Relaxed structures: C2/m MnPS3(001) on P-3m1 Ba5Nb4O15(0001)

1 cell of MnPS3(001) on 1 of Ba5Nb4O15(0001), with [100] along [11-20]; the film is strained by −3.9% and −4.0% in the plane and +4.3% along its normal. The learned potential PET-MAD placed the film on the substrate, for up to three pairs of terminations. DFT then relaxed up to 6 Å on each side of the interface, with the rest of the substrate held and the rest of the film rigid, and the same atoms of each slab alone.

The interface (10 Ba, 6 Mn, 8 Nb, 30 O, 6 P and 18 S atoms), relaxed in r2SCAN+rVV10:
78
Lattice="5.789 0 0 -2.8945 5.0134 0 0 0 56" pbc="T T F"
Ba 0.001 3.347 7.29
O 1.411 0.825 7.546
O 4.366 0.81 7.549
O 2.9 3.378 7.55
Nb 0 0.001 8.364
Ba 2.894 1.672 9.606
O -0.001 1.716 9.859
O -1.408 4.158 9.858
O 1.41 4.155 9.86
Nb 0 3.344 10.904
Ba 0 0 12.136
O 2.894 0 12.136
O -1.447 2.507 12.136
O 1.447 2.507 12.136
Nb 2.894 1.671 13.374
O 1.469 0.848 14.398
O 4.32 0.848 14.398
O 2.894 3.317 14.398
Ba 0 3.342 14.592
Nb 0 0 15.869
O 0 1.647 16.696
O -1.469 4.19 16.696
O 1.468 4.19 16.696
Ba 2.894 1.671 17.174
Ba 0 3.342 18.85
O 1.426 0.823 19.328
O 4.363 0.823 19.328
O 2.894 3.367 19.328
Nb 0 0 20.155
Ba 2.894 1.671 21.432
O 0 1.696 21.627
O -1.426 4.165 21.627
O 1.426 4.165 21.627
Nb 0 3.342 22.65
Ba 0 0 23.889
O 2.894 0 23.889
O -1.447 2.507 23.889
O 1.447 2.507 23.889
Nb 2.894 1.671 25.118
O 1.51 0.806 26.169
O 4.336 0.905 26.17
O 2.837 3.303 26.169
Ba 0 3.342 26.416
Nb 0 0 27.66
O 0.201 1.623 28.488
O -1.589 4.027 28.486
O 1.388 4.375 28.488
Ba 2.894 1.67 28.745
S 4.83 1.632 31.779
S 1.945 3.327 31.782
S -0.977 4.993 31.778
P 0.003 3.317 32.31
Mn 2.896 1.642 33.453
Mn 2.897 4.991 33.459
P 0.005 3.317 34.541
S 0.967 1.645 35.114
S 3.86 3.317 35.106
S 0.968 4.989 35.114
S 2.942 1.687 38.417
S -0.025 3.316 38.425
S -2.847 4.945 38.417
P -1.909 3.316 38.959
Mn 0.988 1.641 40.104
Mn 0.988 4.992 40.104
P -1.903 3.316 41.249
S -0.965 1.687 41.792
S 2.002 3.316 41.783
S -0.965 4.945 41.792
S 1.033 1.687 45.196
S 3.855 3.316 45.204
S 1.033 4.945 45.196
P 1.971 3.316 45.738
Mn -0.921 1.641 46.883
Mn -0.921 4.992 46.883
P 1.977 3.316 48.028
S 2.915 1.687 48.571
S 0.093 3.316 48.562
S 2.915 4.945 48.571

The strained slab of C2/m MnPS3(001) alone (6 Mn, 6 P and 18 S atoms), relaxed in r2SCAN+rVV10:
30
Lattice="5.789 0 0 -2.8945 5.0134 0 0 0 30.24" pbc="T T F"
S 4.825 1.643 6.689
S 1.936 3.317 6.691
S -0.964 4.99 6.689
P 0.003 3.316 7.249
Mn 2.896 1.642 8.356
Mn 2.896 4.991 8.357
P 0.004 3.317 9.471
S 0.97 1.642 10.029
S 3.857 3.317 10.022
S 0.97 4.992 10.029
S 2.942 1.687 13.433
S -0.025 3.316 13.441
S -2.847 4.945 13.433
P -1.909 3.316 13.975
Mn 0.988 1.641 15.12
Mn 0.988 4.992 15.12
P -1.903 3.316 16.265
S -0.965 1.687 16.807
S 2.002 3.316 16.799
S -0.965 4.945 16.807
S 1.033 1.687 20.212
S 3.855 3.316 20.22
S 1.033 4.945 20.212
P 1.971 3.316 20.754
Mn -0.921 1.641 21.899
Mn -0.921 4.992 21.899
P 1.977 3.316 23.044
S 2.915 1.687 23.586
S 0.093 3.316 23.578
S 2.915 4.945 23.586
